Relaxed point defects in InTaBaSrO6 (I-4)

Each is one defect in a periodic cell, named by the atoms that it adds and removes. Nearby atoms may have rearranged, and its site needn't be the most stable one. Unless it was free, the lattice is the bulk crystal's, which may come from another functional.

One interstitial H atom (Ba4HIn4O24Sr4Ta4, net moment 1 μB), relaxed in r2SCAN with the lattice free:
41
Lattice="5.8506 5.823 0.004 -0.0076 -5.8212 -8.2383 -11.7249 -11.6338 -16.4933" pbc="T T T"
O -8.938 -14.4 -22.783
O -7.567 -12.756 -20.729
O -10.552 -13.266 -20.361
O -6.005 -11.326 -18.658
Ba -8.81 -11.685 -18.495
Sr -5.853 -8.7 -18.447
O -4.31 -7.308 -16.709
In -5.878 -11.639 -16.514
O -4.417 -10.052 -16.473
Ta -8.792 -8.746 -16.522
O -7.299 -7.414 -16.478
In -5.864 -5.815 -16.466
O -7.523 -10.254 -16.246
O -3.072 -8.435 -14.508
Ba -5.863 -8.704 -14.425
Sr -2.894 -5.769 -14.368
O -5.592 -5.92 -14.34
O -1.166 -4.248 -12.474
In -8.77 -8.71 -12.369
O -1.555 -7.028 -12.431
Ta -5.801 -5.843 -12.364
O -4.073 -4.676 -12.424
In -3.002 -8.622 -12.35
O -4.72 -7.501 -12.018
O -0.087 -5.651 -10.377
Ba -2.91 -5.798 -10.319
O -2.732 -3.023 -10.2
Sr -0.084 -2.989 -10.241
O 1.6 -1.442 -8.432
O 1.405 -4.194 -8.338
O -1.409 -1.621 -8.3
Ta -2.93 -2.905 -8.216
O -1.653 -4.425 -7.976
Sr 2.812 -0.138 -6.366
Ba 0.017 -2.921 -6.18
O 0.176 -0.136 -6.112
O 4.388 1.476 -4.397
H 3.657 0.835 -4.319
O 1.673 1.155 -4.204
Ta 0.044 -0.001 -4.123
O 3.212 2.781 -1.985
